Relaxed crystal structures

Co2SiP (P21/c), relaxed in r2SCAN:
{"group": "P2_1/c", "cell": {"a": 6.471, "b": 5.597, "c": 4.991, "beta": 89.88}, "sites": [["Co", "4e", 0.1425, 0.1983, 0.0021], ["Co", "4e", 0.6087, 0.2014, 0.0031], ["Si", "4e", 0.1202, 0.5892, 0.187], ["P", "4e", 0.63, 0.5678, 0.1849]]}

Co4AlP3 (Pmc21), relaxed in r2SCAN:
{"group": "Pmc2_1", "cell": {"a": 6.548, "b": 5.574, "c": 5.025}, "sites": [["Co", "2a", 0, 0.955, 0.0043], ["Co", "2b", 0.5, 0.9611, 0], ["Co", "4c", 0.2886, 0.5581, 0.0009], ["Al", "2a", 0, 0.3614, 0.192], ["P", "2b", 0.5, 0.3144, 0.1892], ["P", "4c", 0.2419, 0.1762, 0.8151]]}

Co4AlP3 (Pc), relaxed in r2SCAN:
{"group": "Pc", "cell": {"a": 6.487, "b": 5.045, "c": 6.478, "beta": 119.95}, "sites": [["Co", "2a", 0.959, 0.7426, 0.192], ["Co", "2a", 0.4755, 0.7412, 0.1885], ["Co", "2a", 0.5508, 0.7445, 0.7907], ["Co", "2a", 0.9854, 0.7356, 0.7886], ["Al", "2a", 0.1642, 0.9313, 0.5858], ["P", "2a", 0.6589, 0.953, 0.5619], ["P", "2a", 0.3192, 0.5589, 0.4031], ["P", "2a", 0.8363, 0.5752, 0.4234]]}
